Relaxed point defects in Sr3Sc4O9 (R3)

Each is one defect in a periodic cell, named by the atoms that it adds and removes. Nearby atoms may have rearranged, and its site needn't be the most stable one. Unless it was free, the lattice is the bulk crystal's, which may come from another functional.

O in place of one Sr atom (O37Sc16Sr11, charge -3, atomic moments summing to 0.9 μB), loosely relaxed in r2SCAN:
64
Lattice="-5.6702 -3.2737 7.8693 0 6.5474 7.8693 -5.6702 3.2737 -7.8693" pbc="T T T"
Sr -5.725 3.281 -3.921
Sr -2.933 1.626 -2.264
O -5.624 1.702 -1.995
O -4.235 4.105 -1.985
Sr -5.631 6.442 -1.962
O -7.011 4.17 -1.895
Sr -8.43 1.781 -1.778
Sc -5.595 3.26 -0.706
Sr -5.651 9.715 0.022
O -7.282 2.604 0.438
O -7.185 7.169 0.548
O -8.238 -0.098 0.675
O -4.562 2 0.738
O -5.011 4.746 0.697
O -4.359 7.646 0.741
O -2.309 -0.081 0.828
O -10.294 2.067 0.78
O -1.583 2.909 0.773
Sc -8.555 1.608 1.754
Sc -2.814 1.635 1.795
Sc -5.709 6.421 1.762
O -7.235 4.792 2.072
Sc -5.722 3.234 2.21
O -6.957 1.905 3.154
O -9.017 0.065 3.277
O -3.985 2.659 3.275
O -6.761 7.599 3.258
O -3.103 -0.009 3.426
O -1.262 2.085 3.354
O -9.683 2.784 3.359
O -4.031 7.055 3.426
O -5.677 4.9 3.487
Sr -5.53 0.052 4.021
Sr -8.511 4.89 4.05
Sr -2.993 4.864 3.992
Sc -8.431 1.616 4.698
Sc -2.836 1.695 4.777
Sc -5.698 6.544 4.779
O -7.133 0.52 5.863
O -2.6 3.378 5.894
O -10.137 5.429 5.946
O -7.301 5.991 5.923
O -1.575 6.047 5.912
O -5.344 -1.673 5.964
O -4.129 0.749 6.041
O -8.508 3.212 5.952
O -4.271 5.89 6.051
Sc -8.523 4.853 7.133
Sc -2.84 4.995 7.149
Sc -5.637 -0.02 7.168
Sr -8.356 1.667 7.845
Sr -2.828 1.754 7.919
Sr -5.773 6.51 7.913
O -7.339 3.815 8.631
O -5.2 1.539 8.661
O -4.331 4.564 8.671
Sc -5.639 3.291 9.641
Sc -5.69 0.026 10.135
Sc -8.515 4.91 10.088
Sc -2.779 4.893 10.126
O -6.226 1.752 11.165
O -4.085 3.633 11.176
O -6.77 4.561 11.2
Sc -5.676 3.286 12.589

O in place of one Sc atom (O37Sc15Sr12, charge +1), loosely relaxed in r2SCAN:
64
Lattice="-5.6702 -3.2737 7.8693 0 6.5474 7.8693 -5.6702 3.2737 -7.8693" pbc="T T T"
Sr -5.673 3.27 -3.923
Sr -2.761 1.578 -2.154
Sr -8.602 1.611 -2.141
Sr -5.645 6.643 -2.136
O -5.31 1.638 -2.007
O -7.257 3.783 -2.009
O -4.429 4.389 -2.004
Sc -5.67 3.268 -0.802
Sr -5.63 0.094 -0.03
Sr -8.422 4.834 -0.03
Sr -2.947 4.902 -0.031
O -2.664 -0.123 0.642
O -10.131 2.349 0.647
O -4.224 7.572 0.643
O -4.471 2.23 0.662
O -7.181 2.749 0.654
O -5.378 4.836 0.655
O -7.461 7.039 0.74
O -8.013 -0.171 0.752
O -1.522 2.975 0.754
Sc -8.479 1.631 1.737
Sc -2.85 1.663 1.739
Sc -5.684 6.522 1.739
Sc -5.674 3.27 2.154
O -9.007 0.068 3.26
O -3.296 0.115 3.253
O -6.895 2.014 3.279
O -1.232 1.983 3.255
O -9.588 2.795 3.251
O -3.977 2.837 3.287
O -6.153 4.958 3.28
O -4.122 6.903 3.252
O -6.775 7.757 3.256
Sr -5.695 -0.067 3.899
Sr -2.762 4.916 3.896
Sr -8.558 4.97 3.897
Sc -2.839 1.615 4.669
Sc -8.522 1.652 4.665
Sc -5.652 6.549 4.667
Sr -5.678 3.266 5.565
O -7.267 0.596 5.88
O -4.423 1.041 5.908
O -2.53 3.232 5.877
O -8.229 3.32 5.895
O -4.368 5.448 5.895
O -7.202 6.01 5.879
O -5.55 -1.648 5.957
O -10.007 5.633 5.965
O -1.477 5.856 5.954
Sc -5.731 -0.03 7.062
Sc -2.78 4.875 7.055
Sc -8.506 4.985 7.056
Sr -0.013 6.547 7.844
O -5.228 1.959 8.603
O -6.973 3.57 8.55
O -4.705 4.283 8.602
O -5.647 3.269 9.103
Sc -5.672 -0.014 10.15
Sc -8.517 4.917 10.146
Sc -2.826 4.914 10.146
O -3.961 3.911 11.45
O -7.069 4.434 11.432
O -5.971 1.473 11.451
Sc -5.672 3.274 12.388

O in place of one Sc atom (O37Sc15Sr12, charge -1), loosely relaxed in r2SCAN:
64
Lattice="-5.6702 -3.2737 7.8693 0 6.5474 7.8693 -5.6702 3.2737 -7.8693" pbc="T T T"
Sr -5.634 3.385 -3.971
Sr -2.714 1.642 -2.156
Sr -8.634 1.701 -2.164
Sr -5.718 6.585 -2.209
O -5.284 1.666 -2.046
O -7.168 3.874 -2.011
O -4.346 4.372 -1.935
Sc -5.645 3.262 -0.796
Sr -5.828 0.138 -0.061
Sr -8.399 4.892 -0.012
Sr -5.703 9.627 -0.039
O -7.302 2.698 0.618
O -4.13 7.414 0.595
O -8.203 -0.154 0.717
O -2.496 -0.037 0.678
O -4.58 2.143 0.73
O -5.375 4.78 0.664
O -7.402 7.102 0.696
O -1.667 3.063 0.807
O -10.445 1.768 0.92
Sc -5.662 6.504 1.718
Sc -8.615 1.561 1.754
Sc -2.863 1.687 1.755
Sc -5.739 3.236 2.175
O -6.24 5.002 3.215
O -4.094 6.843 3.207
O -6.678 7.842 3.184
O -8.919 -0.009 3.348
O -3.261 0.116 3.285
O -6.917 1.974 3.276
O -1.334 2.074 3.336
O -9.65 2.704 3.361
O -4.083 2.822 3.352
Sr -8.633 4.928 3.854
Sr -2.771 4.876 3.915
Sr -5.651 -0.086 3.951
Sc -5.677 6.579 4.636
Sc -8.451 1.638 4.7
Sc -2.852 1.628 4.691
Sr -5.613 3.176 5.673
O -7.306 6.141 5.801
O -4.349 0.893 5.899
O -8.121 3.327 5.857
O -2.674 3.267 5.928
O -4.475 5.435 5.867
O -10.07 5.47 5.916
O -1.588 5.892 5.906
O -5.508 -1.71 6.001
O -7.158 0.646 5.955
Sc -8.489 4.975 7
Sc -2.883 4.959 7.087
Sc -5.669 -0.065 7.233
Sr -8.564 1.762 7.858
O -6.848 4.166 8.402
O -5.467 3.652 8.48
O -4.889 1.167 8.653
O -4.516 4.799 8.68
Sc -5.662 0.012 10.12
Sc -8.466 4.886 10.122
Sc -2.797 4.958 10.14
O -7.047 4.432 11.44
O -5.994 1.478 11.492
O -3.913 3.92 11.48
Sc -5.666 3.261 12.402

O in place of one Sc atom (O37Sc15Sr12, charge -3), loosely relaxed in r2SCAN:
64
Lattice="-5.6702 -3.2737 7.8693 0 6.5474 7.8693 -5.6702 3.2737 -7.8693" pbc="T T T"
Sr -5.751 3.319 -3.971
O -5.229 1.614 -2.071
Sr -8.655 1.56 -2.009
Sr -2.644 1.577 -1.953
O -7.267 3.723 -2.009
O -4.461 4.367 -2.037
Sr -5.61 6.703 -2.022
Sc -5.666 3.191 -0.837
Sr -8.401 4.835 0.002
Sr -2.993 4.845 -0.04
O -4.481 7.57 0.531
O -4.389 2.211 0.63
O -7.161 2.593 0.592
O -5.457 4.755 0.618
O -10.168 1.978 0.683
O -8.09 -0.248 0.768
O -2.101 0.072 0.79
O -1.536 3.078 0.813
O -7.485 6.975 0.78
Sc -8.504 1.532 1.725
Sc -5.733 6.483 1.71
Sc -2.731 1.7 1.775
Sc -5.675 3.207 2.157
O -4.102 6.694 3.119
O -9.482 2.779 3.185
O -6.676 7.73 3.232
O -9.075 0.02 3.255
O -3.218 0.199 3.283
O -6.843 1.878 3.253
O -3.997 2.886 3.318
O -6.257 4.872 3.251
O -1.241 2.131 3.352
Sr -5.595 -0.14 3.948
Sr -8.653 5.027 3.89
Sr -2.66 4.888 3.979
Sc -8.523 1.603 4.64
Sc -5.641 6.518 4.633
Sc -2.822 1.661 4.711
Sr -5.72 3.248 5.586
O -8.369 3.287 5.776
O -4.356 5.422 5.832
O -7.238 6.046 5.8
O -7.245 0.641 5.938
O -4.412 1.034 5.856
O -5.558 -1.612 6.01
O -2.529 3.244 5.972
O -9.949 5.654 5.955
O -1.482 5.866 5.997
Sc -8.429 4.853 7.111
Sc -5.648 0.069 7.22
Sc -2.844 4.91 7.216
O -6.552 4.07 7.759
Sr -5.728 6.529 7.822
Sr -11.22 6.482 7.871
O -4.933 1.346 8.66
O -7.594 3.57 8.657
O -4.196 5.021 8.703
Sc -5.551 0.101 10.114
Sc -2.842 5 10.134
Sc -8.536 4.825 10.168
O -7.137 4.439 11.548
O -5.829 1.492 11.569
O -3.969 4.057 11.565
Sc -5.656 3.306 12.487

O in place of one Sc atom (O37Sc15Sr12, charge -2, atomic moments summing to 0.9 μB), loosely relaxed in r2SCAN:
64
Lattice="-5.6702 -3.2737 7.8693 0 6.5474 7.8693 -5.6702 3.2737 -7.8693" pbc="T T T"
Sr -5.704 3.332 -3.956
O -5.218 1.638 -2.075
Sr -8.683 1.592 -1.99
Sr -2.647 1.583 -1.974
O -7.249 3.748 -2.016
O -4.437 4.405 -2.022
Sr -5.636 6.694 -2.016
Sc -5.659 3.23 -0.841
Sr -5.74 0.107 -0.066
Sr -8.41 4.828 0.006
Sr -2.965 4.856 -0.031
Sr -5.635 9.733 0.012
O -4.411 2.254 0.635
O -7.166 2.599 0.589
O -5.463 4.789 0.609
O -4.412 7.587 0.571
O -2.311 0.013 0.695
O -10.174 1.93 0.687
O -8.041 -0.253 0.789
O -1.545 3.013 0.784
O -7.505 7.003 0.772
Sc -8.5 1.528 1.734
Sc -5.728 6.497 1.713
Sc -2.778 1.706 1.772
Sc -5.686 3.228 2.15
O -4.113 6.714 3.135
O -9.488 2.764 3.199
O -6.257 4.906 3.245
O -6.679 7.768 3.214
O -9.019 0.012 3.286
O -3.231 0.179 3.261
O -6.833 1.906 3.265
O -1.252 2.098 3.321
O -3.994 2.878 3.298
Sr -5.621 -0.154 3.933
Sr -8.646 5.002 3.911
Sr -2.668 4.894 3.955
Sc -5.645 6.536 4.635
Sc -8.493 1.62 4.656
Sc -2.819 1.638 4.698
Sr -5.675 3.216 5.565
O -4.394 0.979 5.846
O -8.265 3.306 5.821
O -4.38 5.418 5.833
O -7.247 6.086 5.821
O -7.23 0.639 5.941
O -5.585 -1.646 6.005
O -2.575 3.234 5.959
O -9.957 5.642 5.992
O -1.491 5.824 5.987
Sc -8.421 4.903 7.106
Sc -5.653 0.038 7.214
Sc -2.866 4.903 7.165
O -6.408 4.091 7.849
O -4.952 1.325 8.647
O -7.464 3.584 8.661
O -4.303 5.028 8.72
Sc -5.556 0.078 10.111
Sc -8.533 4.83 10.168
Sc -2.831 4.972 10.17
O -7.131 4.391 11.532
O -5.833 1.465 11.572
O -3.962 4.023 11.554
Sc -5.661 3.282 12.482

Sr in place of one O atom (O35Sc16Sr13, charge +2), relaxed in r2SCAN:
64
Lattice="-5.6702 -3.2737 7.8693 0 6.5474 7.8693 -5.6702 3.2737 -7.8693" pbc="T T T"
Sr -5.749 3.443 -3.971
Sr -3.047 1.446 -3.165
Sr -8.436 1.648 -2.244
Sr -5.556 6.486 -2.072
O -5.336 1.572 -2.001
O -7.154 3.891 -1.896
O -4.279 4.133 -1.889
Sc -5.685 3.186 -0.726
Sr -2.628 1.969 -0.561
Sr -8.326 5.046 0.121
O -8.304 -0.031 0.501
O -4.252 7.502 0.466
O -5.364 4.77 0.643
O -7.324 2.813 0.73
O -7.234 7.248 0.651
O -2.279 0.111 0.911
O -4.584 2.008 0.865
O -10.456 2.066 0.876
Sc -5.63 6.509 1.685
Sc -8.641 1.607 1.752
Sc -2.983 1.606 2.199
Sc -5.794 3.213 2.209
O -3.969 6.754 3.004
O -9.019 -0.04 3.134
O -6.23 4.962 3.206
O -6.648 7.782 3.236
O -7.029 1.974 3.297
O -1.391 2.251 3.454
O -9.806 2.643 3.455
O -3.114 0.032 3.552
O -4.219 2.664 3.551
Sr -2.786 4.719 3.849
Sr -8.649 4.839 3.804
Sr -5.576 0.072 4.004
Sc -5.716 6.476 4.589
Sc -8.486 1.543 4.719
Sc -2.803 1.712 4.934
Sr -5.717 3.305 5.707
O -7.259 5.963 5.725
O -8.274 3.249 5.802
O -4.381 5.45 5.789
O -10.118 5.478 5.819
O -5.212 -1.543 5.948
O -7.167 0.513 6.021
O -2.394 3.406 5.961
O -1.663 6.356 5.953
O -4.348 1.216 6.085
Sc -8.506 4.941 6.908
Sc -2.804 5.033 7.085
Sc -5.478 0.078 7.218
Sr -5.773 6.45 7.814
Sr -8.61 1.94 7.914
Sr -11.203 6.432 7.9
O -7.108 3.971 8.341
O -4.256 4.609 8.586
O -5.019 1.553 8.783
Sc -5.532 3.362 9.625
Sc -8.426 4.902 9.726
Sc -2.709 4.972 10.067
Sc -5.715 0.088 10.184
O -6.774 4.546 11.03
O -4.018 3.782 11.182
O -6.056 1.802 11.271
Sc -5.663 3.384 12.577

Sr in place of one O atom (O35Sc16Sr13, charge +3, atomic moments summing to 0.4 μB), relaxed in r2SCAN:
64
Lattice="-5.6702 -3.2737 7.8693 0 6.5474 7.8693 -5.6702 3.2737 -7.8693" pbc="T T T"
Sr -5.738 3.456 -3.994
Sr -3.054 1.454 -3.183
Sr -8.419 1.655 -2.263
O -5.309 1.57 -1.991
O -7.114 3.927 -1.933
O -4.246 4.119 -1.875
Sr -5.537 6.474 -1.926
Sc -5.675 3.187 -0.733
Sr -2.618 1.945 -0.574
Sr -8.331 5.059 0.128
O -4.244 7.482 0.45
O -8.325 -0.022 0.496
O -5.353 4.773 0.635
O -7.21 7.252 0.633
O -7.34 2.818 0.714
O -2.288 0.108 0.909
O -4.567 2.03 0.856
O -10.534 2.051 0.909
Sc -8.649 1.604 1.745
Sc -5.619 6.504 1.691
Sc -3.049 1.526 2.22
Sc -5.809 3.219 2.21
O -3.961 6.758 2.995
O -9.013 -0.023 3.136
O -6.219 4.968 3.201
O -6.65 7.787 3.243
O -7.049 1.976 3.287
O -1.452 2.257 3.324
O -3.158 0.008 3.544
O -9.813 2.664 3.477
O -4.236 2.655 3.55
Sr -8.62 4.844 3.827
Sr -2.813 4.725 3.864
Sr -5.599 0.072 4.011
Sc -5.711 6.479 4.594
Sc -8.485 1.555 4.731
Sc -2.789 1.73 4.929
O -7.25 5.967 5.729
O -8.273 3.247 5.822
Sr -5.711 3.304 5.758
O -4.375 5.447 5.788
O -10.126 5.469 5.813
O -5.198 -1.546 5.936
O -2.379 3.411 5.946
O -1.673 6.382 5.958
O -7.144 0.547 6.105
O -4.298 1.199 6.088
Sc -8.507 4.954 6.906
Sc -2.8 5.035 7.081
Sc -5.435 0.071 7.192
Sr -5.773 6.446 7.814
Sr -8.582 1.949 7.923
Sr -11.202 6.409 7.899
O -7.107 3.985 8.339
O -4.245 4.582 8.569
O -5.102 1.532 8.75
Sc -5.543 3.368 9.626
Sc -8.42 4.909 9.718
Sc -2.707 4.941 10.059
Sc -5.67 0.096 10.236
O -6.768 4.563 11.022
O -6.105 1.824 11.237
O -4.017 3.752 11.164
Sc -5.665 3.377 12.572

Sr in place of one Sc atom (O36Sc15Sr13, charge -1), loosely relaxed in r2SCAN:
64
Lattice="-5.6702 -3.2737 7.8693 0 6.5474 7.8693 -5.6702 3.2737 -7.8693" pbc="T T T"
Sr -5.674 3.274 -4.036
Sr -8.504 1.634 -2.276
Sr -2.829 1.641 -2.275
Sr -5.672 6.552 -2.274
O -5.381 1.647 -2.057
O -7.22 3.838 -2.055
O -4.405 4.333 -2.055
Sc -5.67 3.272 -0.853
Sr -5.707 0.159 -0.067
Sr -2.956 4.804 -0.068
Sr -8.348 4.86 -0.069
O -4.415 2.264 0.614
O -7.174 2.691 0.612
O -5.425 4.865 0.611
O -7.995 -0.197 0.766
O -2.249 0.01 0.786
O -10.212 1.942 0.787
O -1.505 3.004 0.77
O -7.515 7.021 0.766
O -4.55 7.864 0.782
Sc -8.477 1.54 1.737
Sc -2.766 1.711 1.737
Sc -5.767 6.57 1.736
Sc -5.672 3.272 2.111
O -8.936 0.025 3.321
O -3.277 0.167 3.289
O -6.831 1.988 3.271
O -1.229 2.074 3.322
O -9.554 2.755 3.287
O -3.982 2.907 3.276
O -6.205 4.919 3.271
O -4.175 6.892 3.283
O -6.849 7.72 3.321
Sr -5.657 -0.109 3.91
Sr -8.608 4.955 3.911
Sr -2.744 4.972 3.912
Sc -8.459 1.624 4.658
Sc -2.847 1.682 4.66
Sc -5.702 6.512 4.657
Sr -5.673 3.275 5.422
O -4.419 1.089 5.835
O -8.191 3.282 5.831
O -4.403 5.448 5.833
O -5.346 -1.62 5.938
O -7.204 0.542 5.894
O -2.533 3.311 5.894
O -10.07 5.444 5.938
O -7.268 5.969 5.894
O -1.593 6.003 5.939
Sc -5.622 0.011 7.139
Sc -8.517 4.865 7.135
Sc -2.867 4.945 7.137
O -4.911 1.315 8.606
O -7.739 3.6 8.601
O -4.35 4.911 8.605
Sr -5.667 3.276 9.577
Sc -5.563 -0.044 10.073
Sc -8.596 4.841 10.07
Sc -2.847 5.026 10.072
O -5.932 1.542 11.394
O -4.038 3.914 11.393
O -7.039 4.367 11.394
Sc -5.67 3.274 12.607
Sr -5.67 3.27 15.706

Sc in place of one O atom (O35Sc17Sr12, charge +1, atomic moments summing to 1.4 μB), loosely relaxed in r2SCAN:
64
Lattice="-5.6702 -3.2737 7.8693 0 6.5474 7.8693 -5.6702 3.2737 -7.8693" pbc="T T T"
Sr -5.821 3.411 -4.005
Sr -3.141 1.536 -2.945
Sr -8.351 1.62 -2.221
O -5.558 1.608 -2.1
O -4.431 4.265 -2.057
Sr -5.63 6.486 -2.092
O -7.248 3.913 -1.874
Sc -5.638 3.209 -0.806
Sc -2.336 1.708 -0.429
Sr -5.766 0.032 -0.074
Sr -2.99 5.014 0.019
Sr -8.334 4.956 0.094
O -4.293 7.473 0.507
O -8.274 -0.131 0.551
O -4.244 2.234 0.585
O -5.465 4.783 0.607
O -7.106 2.576 0.667
O -7.332 7.17 0.661
O -10.21 2.149 0.811
O -2.25 0.066 0.863
Sc -5.685 6.506 1.672
Sc -8.524 1.547 1.756
Sc -2.804 1.765 2.112
Sc -5.709 3.222 2.165
O -4.068 6.795 3.1
O -9.044 -0.054 3.156
O -6.267 4.91 3.188
O -6.732 7.727 3.22
O -6.921 1.901 3.311
O -9.663 2.675 3.387
O -3.084 0.069 3.514
O -1.296 2.294 3.511
O -4.161 2.768 3.466
Sr -8.675 4.882 3.848
Sr -2.71 4.813 3.867
Sr -5.541 -0.04 3.989
Sc -5.729 6.464 4.557
Sc -8.492 1.519 4.687
Sc -2.871 1.716 4.871
Sr -5.677 3.382 5.602
O -8.18 3.157 5.833
O -4.361 5.552 5.798
O -7.222 5.858 5.769
O -10.08 5.444 5.877
O -5.107 -1.57 5.953
O -4.509 1.239 5.97
O -2.492 3.415 5.957
O -7.395 0.147 6.103
O -1.634 6.417 6.065
Sc -8.468 4.83 6.981
Sc -2.831 5.047 7.13
Sc -5.514 0.016 7.215
Sr -11.073 6.475 7.939
O -7.19 3.846 8.443
O -4.346 4.7 8.625
O -5.014 1.572 8.77
Sc -5.573 3.34 9.646
Sc -8.471 4.815 9.834
Sc -2.766 5.001 10.075
Sc -5.627 0.084 10.161
O -6.853 4.44 11.136
O -4.062 3.838 11.217
O -5.929 1.758 11.347
Sc -5.65 3.374 12.635

Sc in place of one O atom (O35Sc17Sr12, charge -1, atomic moments summing to 1.3 μB), relaxed in r2SCAN:
64
Lattice="-5.6702 -3.2737 7.8693 0 6.5474 7.8693 -5.6702 3.2737 -7.8693" pbc="T T T"
Sr -5.654 3.283 -3.956
Sr -8.482 1.614 -2.317
Sr -2.978 1.626 -2.217
Sr -5.694 6.468 -2.242
O -5.579 1.622 -2.005
O -7.269 3.842 -1.938
O -4.401 4.28 -1.916
Sc -5.705 3.317 -0.704
Sr -0.128 0.119 -0.001
Sr -2.76 4.794 0.046
O -7.194 7.045 0.526
O -2.755 -0.161 0.584
O -4.462 2.173 0.618
O -9.997 2.345 0.598
O -1.415 2.513 0.621
O -7.768 0.085 0.85
O -7.151 3.182 0.871
O -5.15 5.003 0.851
Sc -2.742 1.509 1.735
Sc -5.407 6.986 1.708
Sc -8.408 1.79 1.785
Sc -7.167 5.222 1.848
Sc -5.499 3.118 2.282
O -3.763 2.762 3.167
O -7.059 7.003 3.23
O -3.072 -0.045 3.343
O -6.832 1.989 3.317
O -1.155 2.086 3.334
O -8.907 0.087 3.376
O -9.705 2.687 3.408
O -4.14 7.137 3.359
Sr -5.604 -0.107 3.873
Sr -2.84 4.965 3.87
Sr -8.771 4.94 4.042
Sc -2.809 1.631 4.635
Sc -8.476 1.617 4.717
Sc -5.714 6.438 4.685
O -4.512 1.108 5.742
O -2.537 3.293 5.77
O -4.386 5.452 5.837
O -5.311 -1.644 5.878
O -7.301 0.43 5.873
O -10.133 5.445 5.94
O -7.223 5.89 5.935
O -1.64 6.046 5.871
O -8.298 3.228 5.999
Sr -5.765 3.302 6.128
Sc -5.722 -0.052 7.035
Sc -2.814 4.858 7.039
Sc -8.49 4.923 7.152
Sr -3.198 1.595 7.69
Sr -5.502 6.522 7.854
O -5.721 1.574 8.345
O -4.377 4.219 8.384
O -7.353 3.825 8.58
O -9.9 4.932 8.618
Sc -5.625 3.188 9.654
Sc -2.836 4.744 9.942
Sc -5.577 -0.005 10.004
Sc -8.38 5.089 10.073
O -6.014 1.664 11.182
O -6.9 4.372 11.237
O -4.241 3.947 11.272
Sc -5.721 3.287 12.589

Sc in place of one O atom (O35Sc17Sr12, charge -3, atomic moments summing to 1.5 μB), loosely relaxed in r2SCAN:
64
Lattice="-5.6702 -3.2737 7.8693 0 6.5474 7.8693 -5.6702 3.2737 -7.8693" pbc="T T T"
Sr -5.595 3.392 -3.988
Sr -2.859 1.441 -2.645
Sr -8.338 1.772 -2.282
Sr -5.666 6.512 -2.295
O -5.406 1.658 -2.051
O -7.05 3.998 -1.988
O -4.134 4.189 -1.751
Sc -5.654 3.287 -0.73
Sc -2.618 3.125 -0.196
Sr -8.283 5.099 0.049
O -8.084 0.011 0.623
O -4.432 2.348 0.646
O -5.526 4.98 0.576
O -7.213 7.34 0.599
O -2.817 -0.135 0.667
O -7.277 2.84 0.708
O -4.258 7.773 0.705
O -10.313 1.869 0.908
Sc -5.697 6.67 1.749
Sc -8.505 1.607 1.813
Sc -3.107 1.443 1.978
Sc -5.714 3.271 2.197
O -6.214 5.064 3.163
O -4.027 6.943 3.23
O -6.748 7.834 3.211
O -1.394 2.051 3.338
O -8.743 -0.027 3.367
O -7.064 2.244 3.374
O -9.85 2.513 3.542
O -4.228 2.623 3.512
O -3.102 -0.098 3.574
Sr -8.593 4.712 3.824
Sr -2.773 4.786 3.781
Sr -5.603 0.05 3.981
Sc -5.7 6.539 4.601
Sc -8.399 1.613 4.798
Sc -2.829 1.649 4.769
O -7.321 6.083 5.706
O -5.105 -1.66 5.846
O -2.451 3.326 5.841
O -4.432 5.455 5.777
O -1.573 6.031 5.835
O -8.16 3.355 5.876
O -10.109 5.374 5.902
O -7.072 0.56 6.013
O -4.271 1.084 6.063
Sr -5.615 3.231 6.056
Sc -2.851 4.936 7.025
Sc -8.473 5.129 7.018
Sc -5.404 -0.131 7.242
Sr -5.575 6.485 7.871
Sr -0.228 6.53 7.86
Sr -8.869 2.384 7.985
O -4.282 4.031 8.261
O -7.09 4.064 8.377
O -4.778 1.335 8.86
Sc -5.614 3.124 9.592
Sc -2.939 4.902 9.991
Sc -8.326 4.961 9.953
Sc -5.824 -0.07 10.06
O -4.058 3.568 11.073
O -6.829 4.288 11.204
O -5.968 1.553 11.368
Sc -5.589 3.247 12.544

Sc in place of one O atom (O35Sc17Sr12, charge +2, atomic moments summing to 0.8 μB), loosely relaxed in r2SCAN:
64
Lattice="-5.6702 -3.2737 7.8693 0 6.5474 7.8693 -5.6702 3.2737 -7.8693" pbc="T T T"
Sr -5.832 3.429 -4.019
Sr -3.211 1.537 -2.934
Sr -8.349 1.615 -2.217
O -5.595 1.61 -2.106
O -4.425 4.252 -2.055
Sr -5.631 6.475 -2.044
O -7.24 3.941 -1.883
Sc -5.631 3.2 -0.809
Sc -2.205 1.711 -0.489
Sr -5.776 0.047 -0.078
Sr -2.974 4.975 0.018
Sr -8.322 4.959 0.107
O -4.161 2.223 0.526
O -4.293 7.451 0.501
O -8.276 -0.145 0.554
O -5.45 4.768 0.622
O -7.094 2.558 0.658
O -7.333 7.179 0.656
O -10.222 2.144 0.822
O -2.159 0.118 0.894
Sc -5.686 6.507 1.671
Sc -8.522 1.532 1.755
Sc -2.869 1.709 2.109
Sc -5.748 3.236 2.177
O -4.068 6.784 3.096
O -9.051 -0.062 3.159
O -6.285 4.911 3.188
O -6.734 7.73 3.222
O -6.929 1.901 3.304
O -9.673 2.668 3.399
O -4.134 2.798 3.402
O -3.115 0.089 3.491
O -1.349 2.312 3.451
Sr -2.722 4.832 3.885
Sr -8.68 4.881 3.86
Sr -5.565 -0.05 3.997
Sc -5.748 6.459 4.557
Sc -8.496 1.517 4.685
Sc -2.871 1.735 4.888
Sr -5.688 3.397 5.64
O -4.351 5.572 5.793
O -7.222 5.837 5.778
O -8.185 3.135 5.851
O -10.091 5.426 5.868
O -5.113 -1.574 5.966
O -4.508 1.256 5.953
O -2.503 3.438 5.95
O -7.388 0.14 6.116
O -1.645 6.44 6.074
Sc -8.472 4.81 6.986
Sc -2.831 5.062 7.137
Sc -5.48 0.033 7.221
Sr -11.03 6.452 7.945
O -7.199 3.804 8.462
O -4.337 4.738 8.633
O -5.011 1.573 8.77
Sc -5.564 3.354 9.652
Sc -8.466 4.805 9.842
Sc -2.76 4.997 10.082
Sc -5.603 0.079 10.176
O -6.857 4.441 11.144
O -4.061 3.839 11.222
O -5.972 1.771 11.303
Sc -5.654 3.377 12.636

Sc in place of one O atom (O35Sc17Sr12, charge -2, atomic moments summing to 0.8 μB), relaxed in r2SCAN:
64
Lattice="-5.6702 -3.2737 7.8693 0 6.5474 7.8693 -5.6702 3.2737 -7.8693" pbc="T T T"
Sr -5.598 3.374 -3.966
Sr -2.837 1.367 -2.667
Sr -8.334 1.724 -2.377
Sr -5.686 6.549 -2.299
O -5.424 1.668 -2.051
O -7.098 3.972 -1.983
O -4.183 4.213 -1.752
Sc -5.723 3.291 -0.721
Sc -2.74 3.059 -0.332
Sr -5.563 -0.002 0.008
Sr -8.367 5.07 0.055
Sr -3.246 5.65 0.142
O -8.108 0.002 0.627
O -4.428 2.326 0.616
O -5.535 4.956 0.603
O -7.245 7.263 0.631
O -2.704 -0.137 0.69
O -7.251 2.836 0.73
O -4.296 7.791 0.717
O -10.25 1.976 0.86
Sc -8.482 1.604 1.817
Sc -5.714 6.652 1.772
Sc -2.97 1.475 1.961
Sc -5.691 3.261 2.215
O -6.15 5.04 3.201
O -4.015 6.927 3.217
O -6.765 7.802 3.248
O -1.361 2.071 3.327
O -8.761 -0.013 3.376
O -7.051 2.234 3.4
O -3.088 -0.06 3.523
O -9.832 2.572 3.514
O -4.179 2.621 3.468
Sr -2.793 4.752 3.789
Sr -8.514 4.731 3.874
Sr -5.61 0.079 3.954
Sc -5.667 6.527 4.623
Sc -8.424 1.622 4.801
Sc -2.846 1.649 4.76
O -5.11 -1.661 5.827
O -4.379 5.495 5.813
O -7.263 6.036 5.755
O -1.511 5.966 5.843
O -8.169 3.333 5.905
O -2.473 3.306 5.861
O -10.069 5.38 5.881
O -4.302 1.064 6.017
O -7.121 0.553 6.061
Sr -5.624 3.229 6.187
Sc -2.816 4.934 7.049
Sc -8.473 5.116 7.041
Sc -5.433 -0.156 7.184
Sr -0.153 6.53 7.855
O -4.276 4.069 8.293
O -7.133 4.009 8.416
O -5.087 1.421 8.678
Sc -5.61 3.213 9.631
Sc -2.916 4.909 9.982
Sc -8.342 4.978 9.961
Sc -5.763 -0.038 10.056
O -4.022 3.571 11.094
O -6.826 4.301 11.213
O -5.978 1.597 11.302
Sc -5.567 3.241 12.537
